Relaxed structures from a DFT study of RhCl(CO)2 adsorbed on Rh(111) precovered with 23.8 B per nm²

They can include metastable forms and reference structures, such as a clean host or a free molecule. Learned potentials proposed many of the starting structures, and made any amorphous part.

A slab (B24C2ClO2Rh65), relaxed in rev-vdW-DF2 with the first 32 atoms held:
94
Lattice="10.7803 0 0 -5.3901 9.336 0 0 0 25" pbc="T T F"
Rh 0 1.556 6
Rh 2.695 1.556 6
Rh 5.39 1.556 6
Rh 8.085 1.556 6
Rh -1.347 3.89 6
Rh 1.347 3.89 6
Rh 4.043 3.89 6
Rh 6.738 3.89 6
Rh -2.695 6.224 6
Rh 0 6.224 6
Rh 2.695 6.224 6
Rh 5.39 6.224 6
Rh -4.043 8.558 6
Rh -1.348 8.558 6
Rh 1.348 8.558 6
Rh 4.043 8.558 6
Rh 1.347 0.778 8.2
Rh 4.043 0.778 8.2
Rh 6.738 0.778 8.2
Rh 9.433 0.778 8.2
Rh 0 3.112 8.2
Rh 2.695 3.112 8.2
Rh 5.39 3.112 8.2
Rh 8.085 3.112 8.2
Rh -1.347 5.446 8.2
Rh 1.347 5.446 8.2
Rh 4.043 5.446 8.2
Rh 6.738 5.446 8.2
Rh -2.695 7.78 8.2
Rh 0 7.78 8.2
Rh 2.695 7.78 8.2
Rh 5.39 7.78 8.2
Rh 1.373 2.342 10.345
Rh -1.336 2.352 10.342
Rh -1.343 7.004 10.336
Rh 4.043 2.361 10.398
Rh 6.706 2.377 10.446
Rh -2.686 4.657 10.418
Rh 0.076 4.68 10.428
Rh 2.693 4.701 10.36
Rh -3.983 6.951 10.4
Rh 1.344 7.038 10.433
Rh 3.987 6.973 10.398
Rh 0.001 9.313 10.351
Rh 2.744 0.017 10.456
Rh 8.078 0.025 10.517
Rh 0.016 0.056 10.527
Rh 5.38 4.662 10.512
B 5.377 7.635 11.729
B 1.315 8.617 11.905
B 9.778 1.23 12.046
B -0.973 5.772 11.97
B 1.575 1.175 12.071
B 7.447 3.653 12.171
B 3.797 4.599 12.151
Rh 5.242 1.36 12.543
B 3.749 2.772 12.526
Rh 1.746 3.563 12.591
Rh -1.164 3.701 12.604
Rh -1.185 8.202 12.631
Rh 2.376 6.228 12.72
Rh 7.878 1.64 12.789
Rh -3.858 8.528 12.836
Rh -2.931 5.769 12.884
Rh 5.096 5.999 12.941
Rh 4.091 8.637 13.081
Rh 0.166 1.56 13.773
Rh 1.373 8.638 13.947
Rh 2.841 1.39 13.957
Rh 6.289 3.583 13.982
Rh -0.284 5.902 13.979
B 0.114 3.718 14.232
B 6.366 1.464 14.38
B -2.053 7.232 14.444
B 4.776 2.195 14.534
Rh 3.542 4.032 14.618
B -3.693 6.712 14.567
B 3.014 7.377 14.556
B -0.471 7.963 14.642
B -5.106 8.978 14.601
B 5.004 0.449 14.734
B 1.629 3.027 14.691
B 1.42 4.753 14.725
B 1.633 6.451 14.673
B 4.582 7.632 14.908
B -3.374 8.384 14.977
B -1.823 8.926 14.975
Rh 5.506 5.663 15.54
C 6.98 4.199 15.742
B 6.054 7.742 15.811
C 4.053 4.381 16.502
O 7.77 3.989 16.578
O 3.862 4.143 17.627
Cl 6.054 7.442 17.599

A slab (B24C2ClO2Rh65), relaxed in rev-vdW-DF2 with the first 32 atoms held:
94
Lattice="10.7803 0 0 -5.3901 9.336 0 0 0 25" pbc="T T F"
Rh 0 1.556 6
Rh 2.695 1.556 6
Rh 5.39 1.556 6
Rh 8.085 1.556 6
Rh -1.347 3.89 6
Rh 1.347 3.89 6
Rh 4.043 3.89 6
Rh 6.738 3.89 6
Rh -2.695 6.224 6
Rh 0 6.224 6
Rh 2.695 6.224 6
Rh 5.39 6.224 6
Rh -4.043 8.558 6
Rh -1.348 8.558 6
Rh 1.348 8.558 6
Rh 4.043 8.558 6
Rh 1.347 0.778 8.2
Rh 4.043 0.778 8.2
Rh 6.738 0.778 8.2
Rh 9.433 0.778 8.2
Rh 0 3.112 8.2
Rh 2.695 3.112 8.2
Rh 5.39 3.112 8.2
Rh 8.085 3.112 8.2
Rh -1.347 5.446 8.2
Rh 1.347 5.446 8.2
Rh 4.043 5.446 8.2
Rh 6.738 5.446 8.2
Rh -2.695 7.78 8.2
Rh 0 7.78 8.2
Rh 2.695 7.78 8.2
Rh 5.39 7.78 8.2
Rh 4.087 2.26 10.328
Rh 1.346 7.042 10.343
Rh -2.65 9.297 10.345
Rh 0.08 9.307 10.345
Rh 9.442 2.314 10.427
Rh 6.701 2.36 10.415
Rh 0.027 4.653 10.4
Rh 2.721 4.694 10.442
Rh 5.41 4.692 10.381
Rh -3.995 6.972 10.389
Rh 4.012 6.992 10.386
Rh 8.082 0.037 10.499
Rh -0.006 0.064 10.456
Rh 1.38 2.308 10.483
Rh 8.085 4.629 10.459
Rh -1.327 7.022 10.495
B 5.413 7.768 11.727
B 2.952 3.005 11.91
B 2.525 1.199 12.013
B -0.978 5.574 11.962
B 1.406 8.639 11.975
B 7.195 3.637 12.213
B 9.654 1.489 12.355
B 3.567 4.718 12.449
Rh 5.037 3.198 12.571
Rh 2.324 6.476 12.6
Rh -1.115 9.247 12.578
Rh 1.302 3.981 12.671
Rh -1.449 3.654 12.781
Rh -2.968 6.099 12.756
Rh -3.822 8.765 12.812
Rh 7.554 1.555 12.892
Rh 5.1 6.097 12.943
Rh 3.999 8.797 13.004
B -2.034 7.658 13.591
Rh -0.387 6.097 13.905
Rh 0.26 1.638 14.016
Rh 3.096 1.966 14.001
Rh 1.201 8.553 14.007
Rh 6.753 4.029 14.392
B 4.892 0.667 14.55
B 5.24 2.441 14.483
B 6.594 6.087 14.546
B -0.233 3.821 14.62
Rh 3.17 4.742 14.557
B 3.113 7.128 14.594
B 4.68 7.467 14.639
B -0.763 8.22 14.568
B 5.474 8.997 14.585
B 1.523 3.255 14.71
B 1.641 6.433 14.697
B 6.556 1.287 14.818
B 1.075 4.871 14.935
B -2.061 9.231 14.862
B -3.694 9.242 14.957
B 6.324 7.661 15.079
Rh 8.986 2.784 15.46
C 7.748 4.252 16.184
Cl 7.227 1.003 16.504
C -0.748 2.567 16.979
O 7.686 4.892 17.16
O -0.089 2.484 17.919

A slab (B24C2ClO2Rh65), relaxed in rev-vdW-DF2 with the first 32 atoms held:
94
Lattice="10.7803 0 0 -5.3901 9.336 0 0 0 25" pbc="T T F"
Rh 0 1.556 6
Rh 2.695 1.556 6
Rh 5.39 1.556 6
Rh 8.085 1.556 6
Rh -1.347 3.89 6
Rh 1.347 3.89 6
Rh 4.043 3.89 6
Rh 6.738 3.89 6
Rh -2.695 6.224 6
Rh 0 6.224 6
Rh 2.695 6.224 6
Rh 5.39 6.224 6
Rh -4.043 8.558 6
Rh -1.348 8.558 6
Rh 1.348 8.558 6
Rh 4.043 8.558 6
Rh 1.347 0.778 8.2
Rh 4.043 0.778 8.2
Rh 6.738 0.778 8.2
Rh 9.433 0.778 8.2
Rh 0 3.112 8.2
Rh 2.695 3.112 8.2
Rh 5.39 3.112 8.2
Rh 8.085 3.112 8.2
Rh -1.347 5.446 8.2
Rh 1.347 5.446 8.2
Rh 4.043 5.446 8.2
Rh 6.738 5.446 8.2
Rh -2.695 7.78 8.2
Rh 0 7.78 8.2
Rh 2.695 7.78 8.2
Rh 5.39 7.78 8.2
Rh 4.094 2.365 10.277
Rh 6.732 2.417 10.32
Rh -0.016 4.687 10.31
Rh 8.086 0.033 10.378
Rh -1.312 2.356 10.365
Rh -2.669 4.649 10.409
Rh -4.038 6.995 10.405
Rh -1.327 6.983 10.423
Rh 1.337 7.03 10.372
Rh 5.419 0.008 10.511
Rh 1.387 2.265 10.495
Rh 2.687 4.662 10.465
Rh 4.04 6.998 10.486
Rh -5.388 9.333 10.461
Rh -2.635 9.278 10.486
Rh 5.416 4.662 10.744
B 2.837 3.027 11.923
B 9.058 1.242 12.044
B -1.338 5.458 11.977
B 5.421 6.468 12.013
B 1.525 8.334 12.004
B 6.883 3.573 12.133
B 1.905 0.779 12.214
B 3.919 4.912 12.236
Rh 4.062 1.288 12.53
Rh 0.933 3.957 12.482
Rh 7.011 1.226 12.552
Rh 2.29 6.224 12.682
Rh -1.838 3.351 12.814
Rh -1.664 7.928 12.828
Rh 3.677 8.589 12.787
Rh 7.342 5.604 12.855
Rh -4.34 8.226 12.895
Rh 0.072 1.413 13.179
Rh 3.156 3.606 13.932
Rh 4.736 5.996 13.94
Rh -0.645 5.557 13.994
Rh 1.023 8.32 14.039
Rh 5.901 3.218 14.079
B 5.817 1.108 14.235
B 5.07 9.101 14.281
B 1.242 2.686 14.393
B 4.29 1.888 14.547
B 4.537 0.044 14.648
Rh 2.392 0.888 14.556
B -0.453 3.256 14.553
B 1.003 4.32 14.667
B 1.431 5.935 14.681
B -0.761 7.544 14.745
B 6.715 6.355 14.83
B -2.348 6.797 14.752
B 2.618 7.029 14.801
B 3.981 7.878 14.831
B 5.604 7.639 15.105
B -3.611 8.081 15.1
B -2.047 8.422 15.344
Rh 7.879 4.797 15.554
C 6.077 3.892 15.967
Cl -1.375 2.715 16.081
O 5.435 3.786 16.947
C -2.656 5.403 17.309
O -2.533 5.836 18.366

A slab (B24C2ClO2Rh65), relaxed in rev-vdW-DF2 with the first 32 atoms held:
94
Lattice="10.7803 0 0 -5.3901 9.336 0 0 0 25" pbc="T T F"
Rh 0 1.556 6
Rh 2.695 1.556 6
Rh 5.39 1.556 6
Rh 8.085 1.556 6
Rh -1.347 3.89 6
Rh 1.347 3.89 6
Rh 4.043 3.89 6
Rh 6.738 3.89 6
Rh -2.695 6.224 6
Rh 0 6.224 6
Rh 2.695 6.224 6
Rh 5.39 6.224 6
Rh -4.043 8.558 6
Rh -1.348 8.558 6
Rh 1.348 8.558 6
Rh 4.043 8.558 6
Rh 1.347 0.778 8.2
Rh 4.043 0.778 8.2
Rh 6.738 0.778 8.2
Rh 9.433 0.778 8.2
Rh 0 3.112 8.2
Rh 2.695 3.112 8.2
Rh 5.39 3.112 8.2
Rh 8.085 3.112 8.2
Rh -1.347 5.446 8.2
Rh 1.347 5.446 8.2
Rh 4.043 5.446 8.2
Rh 6.738 5.446 8.2
Rh -2.695 7.78 8.2
Rh 0 7.78 8.2
Rh 2.695 7.78 8.2
Rh 5.39 7.78 8.2
Rh -1.312 2.344 10.347
Rh 4.093 2.362 10.31
Rh 6.722 2.4 10.327
Rh -0.011 4.695 10.315
Rh 8.095 0.031 10.402
Rh 1.374 2.32 10.426
Rh 8.096 4.64 10.433
Rh -1.33 6.987 10.365
Rh 1.348 7.039 10.379
Rh 6.74 6.987 10.392
Rh -2.64 9.292 10.443
Rh 0.007 0.012 10.493
Rh 2.706 4.673 10.469
Rh 4.045 6.99 10.473
Rh 5.403 0.012 10.554
Rh 5.404 4.676 10.843
B 2.789 3.038 11.945
B -1.359 5.478 11.93
B 1.617 0.922 11.999
B 1.597 8.336 12.014
B 9.18 1.144 12.058
B 6.859 3.573 12.111
B 5.423 6.689 12.065
B 3.86 4.788 12.304
Rh 0.877 3.898 12.502
Rh 7.052 1.208 12.568
Rh 3.888 1.275 12.579
Rh -1.876 3.26 12.74
Rh 2.259 6.185 12.689
Rh -1.559 7.939 12.716
Rh -4.146 8.333 12.803
Rh 3.818 8.471 12.82
Rh 7.333 5.612 12.873
Rh 0.029 1.361 13.44
Rh -0.755 5.569 13.944
Rh 5.874 3.231 14.002
Rh 3.084 3.61 14.003
Rh 4.715 5.936 13.976
Rh 0.977 8.311 14.034
B 5.717 1.104 14.112
B -0.359 3.428 14.203
B -2.487 6.904 14.444
B 5.396 8.883 14.477
B 4.458 0.073 14.647
B 4.246 1.937 14.597
B 1.174 2.753 14.627
B 1.289 6.087 14.627
B 0.975 4.437 14.719
B 2.627 7.096 14.67
B -0.853 7.552 14.697
Rh 2.377 1.006 14.829
B 6.669 6.288 14.815
B 4.06 7.82 14.807
B -3.791 8.117 14.986
B -2.171 8.437 15.227
B 5.513 7.478 15.629
C 6.98 3.218 15.658
O 7.732 2.436 16.129
Rh 6.182 4.91 16.278
Cl 5.247 7.213 17.429
C 7.57 5.09 17.53
O -2.27 5.21 18.18

A slab (B24Rh64), relaxed in rev-vdW-DF2 with the first 32 atoms held:
88
Lattice="10.7803 0 0 -5.3901 9.336 0 0 0 25" pbc="T T F"
Rh 0 1.556 6
Rh 2.695 1.556 6
Rh 5.39 1.556 6
Rh 8.085 1.556 6
Rh -1.347 3.89 6
Rh 1.347 3.89 6
Rh 4.043 3.89 6
Rh 6.738 3.89 6
Rh -2.695 6.224 6
Rh 0 6.224 6
Rh 2.695 6.224 6
Rh 5.39 6.224 6
Rh -4.043 8.558 6
Rh -1.348 8.558 6
Rh 1.348 8.558 6
Rh 4.043 8.558 6
Rh 1.347 0.778 8.2
Rh 4.043 0.778 8.2
Rh 6.738 0.778 8.2
Rh 9.433 0.778 8.2
Rh 0 3.112 8.2
Rh 2.695 3.112 8.2
Rh 5.39 3.112 8.2
Rh 8.085 3.112 8.2
Rh -1.347 5.446 8.2
Rh 1.347 5.446 8.2
Rh 4.043 5.446 8.2
Rh 6.738 5.446 8.2
Rh -2.695 7.78 8.2
Rh 0 7.78 8.2
Rh 2.695 7.78 8.2
Rh 5.39 7.78 8.2
Rh 1.36 2.332 10.314
Rh 4.031 2.364 10.327
Rh -1.344 2.348 10.363
Rh 6.703 2.363 10.404
Rh -2.682 4.661 10.382
Rh 0.075 4.668 10.413
Rh 2.726 4.693 10.438
Rh -4.021 6.978 10.407
Rh -1.348 7.015 10.377
Rh 1.345 7.035 10.403
Rh 3.999 6.98 10.441
Rh -0.01 9.324 10.373
Rh 2.72 0.025 10.452
Rh 8.06 0.028 10.486
Rh 0.001 0.041 10.576
Rh 5.428 4.674 10.757
B -0.923 5.717 11.945
B 5.359 7.539 11.853
B 1.372 8.55 11.9
B 1.527 1.248 12.104
B 9.806 1.306 12.102
B 7.275 3.698 12.075
B 3.994 5.095 12.184
B 3.61 3.007 12.293
Rh 5.193 1.561 12.5
Rh 1.537 3.611 12.503
Rh -1.209 8.393 12.62
Rh 7.833 1.642 12.731
Rh -1.263 3.713 12.665
Rh 2.416 6.355 12.732
Rh -2.894 5.877 12.757
Rh -3.897 8.611 12.889
Rh 4.064 8.748 13.09
Rh 5.214 6.319 13.606
Rh 0.159 1.651 13.835
Rh 2.864 1.516 13.939
Rh 6.37 3.726 13.884
Rh -0.285 5.992 13.928
Rh 1.298 8.751 13.93
Rh 3.65 4.123 14.098
B 0.128 3.838 14.225
B 6.351 1.577 14.334
B -2.073 7.278 14.322
B 4.82 2.374 14.495
B -3.665 6.635 14.502
B 4.903 0.574 14.643
B 1.69 3.165 14.608
B -0.525 8.065 14.611
B -5.115 9.099 14.643
B 1.488 4.868 14.671
B 1.636 6.539 14.715
B 2.886 7.604 14.715
B 4.424 7.841 15.041
B -1.914 8.999 14.964
B -3.377 8.282 15.114
B 5.966 7.566 15.389
